Relaxed surfaces of NaTaO3 (Pnma)

Miller indices refer to the conventional cell with roughly a = 5.5 Å, b = 7.8 Å, c = 5.5 Å. A slab's termination, or an adsorbate's site, needn't be the most stable one. Unless it was free, the lattice is the bulk crystal's, which may come from another functional.

A (010) slab (12 Na, 36 O and 12 Ta atoms), relaxed in r2SCAN with the first 24 atoms held:
60
Lattice="5.4551 0 0 0 5.5218 0 0 0 38.2102" pbc="T T F"
Na 2.702 0.143 15.22
O 3.106 2.684 15.22
Na 0.026 2.904 15.22
O 5.077 5.445 15.22
O 1.156 1.585 16.887
O 1.571 4.346 16.887
Ta 0 0 17.163
Ta 2.728 2.761 17.163
O 3.884 1.176 17.438
O 4.299 3.937 17.438
O 0.378 0.077 19.105
Na 5.429 2.618 19.105
O 2.35 2.838 19.105
Na 2.753 5.379 19.105
O 3.884 1.176 20.772
O 4.299 3.937 20.772
Ta 0 0 21.048
Ta 2.728 2.761 21.048
O 1.156 1.585 21.323
O 1.571 4.346 21.323
Na 2.702 0.143 22.99
O 3.106 2.684 22.99
Na 0.026 2.904 22.99
O 5.077 5.445 22.99
O 3.216 2.747 7.354
Na 0.016 2.833 7.471
O 1.201 1.452 8.92
O 1.309 4.191 8.922
Ta 2.751 2.753 9.071
Ta 0.069 0.01 9.565
O 4.038 1.305 9.601
O 4.145 4.138 9.568
O 0.518 0.053 11.335
Na 5.402 2.694 11.283
O 2.35 2.835 11.315
Na 2.854 5.388 11.298
O 3.952 1.201 12.955
O 4.311 3.979 12.962
Ta 2.728 2.773 13.174
Ta 0.014 0.011 13.356
O 1.189 1.563 13.555
O 1.57 4.342 13.562
O 1.158 1.581 24.648
O 1.538 4.324 24.656
Ta 2.714 2.772 24.854
Ta 0 0.012 25.037
O 3.872 1.218 25.248
O 4.231 3.961 25.255
O 0.378 0.074 26.895
Na 5.328 2.627 26.913
O 2.21 2.814 26.875
Na 2.781 5.455 26.928
O 4.038 1.377 28.642
Ta 2.658 2.771 28.645
O 4.144 4.066 28.609
Ta 5.431 5.514 29.139
O 1.418 1.43 29.288
O 1.526 4.213 29.29
Na 2.712 0.072 30.739
O 4.966 5.508 30.856

A (101) slab (20 Na, 60 O and 20 Ta atoms), relaxed in r2SCAN with the first 36 atoms held:
100
Lattice="7.762 0 0 0 7.7701 0 0 0 34.311" pbc="T T F"
O 4.154 1.943 13.49
O 1.894 0.276 13.566
O 1.894 3.609 13.566
O 0.164 5.828 13.598
Na 1.989 5.828 15.133
Na 5.834 5.828 15.097
O 7.4 0.276 15.211
O 7.4 3.609 15.211
O 4.102 4.161 15.219
O 4.102 7.494 15.219
Na 1.75 1.943 15.297
Na 5.667 1.943 15.334
O 3.576 1.943 16.833
O 1.846 4.161 16.864
O 7.347 5.828 16.941
O 1.846 7.494 16.864
Ta 3.787 0 17.156
Ta 7.668 0 17.156
Ta 3.787 3.885 17.156
Ta 7.668 3.885 17.156
O 5.727 0.276 17.447
O 0.226 1.943 17.37
O 5.727 3.609 17.447
O 3.998 5.828 17.478
Na 1.906 5.828 18.977
Na 5.823 5.828 19.014
O 3.472 0.276 19.092
O 3.472 3.609 19.092
O 0.174 4.161 19.1
O 0.174 7.494 19.1
Na 1.739 1.943 19.214
Na 5.584 1.943 19.178
O 7.41 1.943 20.713
O 5.68 4.161 20.745
O 5.68 7.494 20.745
O 3.419 5.828 20.821
Na 5.624 1.238 7.131
O 3.824 7.667 7.301
O 7.697 0.522 7.39
Na 1.988 1.607 7.442
O 4.039 2.043 8.822
O 1.889 3.718 8.915
O 0.059 5.815 9.006
Ta 3.822 7.656 9.097
Ta 7.721 7.759 9.123
O 1.912 0.221 9.334
Ta 3.804 3.788 9.52
O 5.786 4.031 9.493
O 3.691 5.754 9.498
O 5.768 7.728 9.459
Ta 0.019 3.938 9.576
O 7.623 2.037 9.65
Na 5.76 1.673 11.235
Na 5.758 5.994 11.202
Na 1.953 6.088 11.213
O 3.705 0.245 11.324
Na 1.761 1.69 11.298
O 3.543 3.47 11.297
O 0.356 4.264 11.342
O 0.129 7.542 11.335
O 7.498 1.979 12.936
O 5.772 4.172 12.941
O 3.513 5.786 13.008
O 5.77 7.476 13.061
Ta 3.825 0.012 13.213
Ta 7.703 7.741 13.226
Ta 3.832 3.876 13.334
Ta 7.69 3.861 13.33
Ta 7.646 7.746 20.981
Ta 3.741 7.761 20.977
Ta 3.749 3.897 21.098
Ta 7.632 3.856 21.085
O 4.061 1.901 21.303
O 1.803 3.591 21.25
O 1.801 0.287 21.37
O 0.075 5.864 21.375
O 7.217 0.379 22.969
O 7.445 3.657 22.976
O 3.869 4.13 22.987
Na 5.812 5.575 23.013
O 4.03 7.355 23.014
Na 1.815 2.109 23.109
Na 5.62 2.203 23.099
Na 1.813 5.558 23.076
Ta 7.554 0.053 24.735
O 7.712 5.922 24.661
O 1.787 0.146 24.818
O 3.882 1.869 24.813
Ta 3.77 7.673 24.791
O 1.806 3.843 24.852
O 5.662 4.106 24.977
Ta 3.752 3.771 25.215
Ta 7.615 3.874 25.188
O 7.514 1.93 25.305
O 5.684 7.603 25.396
O 3.534 5.928 25.489
O 7.638 4.407 26.921
Na 5.585 5.492 26.869
O 3.749 3.782 27.01
Na 1.949 5.123 27.18
